TiFeB2 (Amm2)

TiFeB2 was built from MnFeB2 (Amm2; itself a constructed crystal) by replacing Mn by Ti.

Method
Structure relaxed by r2SCAN in our DFT code. Also run on that structure: PBEsol+SOC (VASP). Relaxed separately: the hybrid HSE06 (our DFT code) and PBEsol (our DFT code).

Computing times, on virtual CPUs of a shared AMD EPYC server
Method | k-points | One run
r2SCAN (our DFT code) | 13×14×14 | 1.9 min on 1 CPU
PBEsol (our DFT code) | 13×14×14 | 82 s on 1 CPU
PBEsol+SOC (VASP) | 13×14×14 | not given
SCAN (VASP) | 13×14×14 | not given
MS-B86bl (VASP) | 13×14×14 | not given
HSE06 (our DFT code) | 11×11×11 | 64 s on 6 CPUs
RPA@PBEsol (VASP) | n/a | not given
PBEsol+DMFT (w2dynamics) | 16×16×16 | not given
One run is the wall time to compute the 4-atom cell from scratch, at fixed geometry with those k-points, plus any analysis of its bands, orbitals and charges, which differs between methods. The RPA's time for a cell covers about twenty starts of its program, on the primitive cell and several k-meshes, which count as one run. DMFT's k-points and times are for primitive cells, which can have fewer atoms, and one run covers its bands and all the iterations of its loop.

r2SCAN tends to overstate a metal's moments. HSE06 tends to make a metal's bands too wide and its moments too large, so a GGA is often nearer to measurement. The density of states is a broadened average over interpolated bands, and can be 20% or more from the value at the Fermi level itself. The spins were started parallel, and another order may lie lower.

Structure
data_TiFeB2
_symmetry_space_group_name_H-M 'Amm2'
_symmetry_Int_Tables_number 38
_cell_length_a 2.987
_cell_length_b 3.099
_cell_length_c 8.03
_cell_angle_alpha 90
_cell_angle_beta 90
_cell_angle_gamma 90
loop_
_atom_site_label
_atom_site_fract_x
_atom_site_fract_y
_atom_site_fract_z
B1 0 0 0.2944
B2 0.5 0 0.4118
Ti1 0 0 0.0067
Fe1 0.5 0 0.717

Stability
At 0 K, r2SCAN finds no imaginary vibration at the zone centre. The RPA's numerical error is about 5 meV per atom in a crystal with a clear gap and 15 in one without (40 in a magnetic metal), or at times three times that, so it doesn't resolve smaller differences. Its formation energies count from magnetic elements whose own energies can be 0.1 to 0.2 eV per atom off. In RPA@PBEsol (VASP), at the r2SCAN geometry and so with some strain energy, this crystal's formation energy from the elements is −0.599 eV/atom.

Properties
Property | Method and value
Formation energy (eV/atom) | r2SCAN gives −0.619, HSE06 gives −0.587, PBEsol gives −0.686
Spin moment per atom (μB) | r2SCAN gives 0.50, HSE06 gives 0.56, PBEsol gives 0.43, PBEsol+SOC gives 0.44
Volume per atom (Å³) | r2SCAN gives 9.29, HSE06 gives 9.40, PBEsol gives 9.03
Bulk modulus (GPa) | PBEsol gives 240
Density of states at E_F (states/eV per atom) | r2SCAN gives 0.24, HSE06 gives 0.22, PBEsol gives 0.48, PBEsol+SOC gives 0.46
Shear modulus (GPa) | PBEsol gives 173
Debye temperature from elasticity (K) | PBEsol gives 867

It has no band gap in r2SCAN, and the states at the Fermi level are mainly Fe d and Ti d. It has none in HSE06 either. The machine-learned potential SevenNet-l3i5 disagrees on the shear modulus, giving 113 GPa. Dynamical mean-field theory (PBEsol+DMFT in w2dynamics; U = 6.6 eV and J = 0.82 eV on Fe d; U = 3.7 eV and J = 0.57 eV on Ti d) describes the paramagnet at 600 K. Such results depend on U and J. The paramagnet is a metal whose quasiparticles are damped, so its mass enhancement is rough. It has a mass enhancement of 2.8 and unscreened d moments of up to 1.1 μB.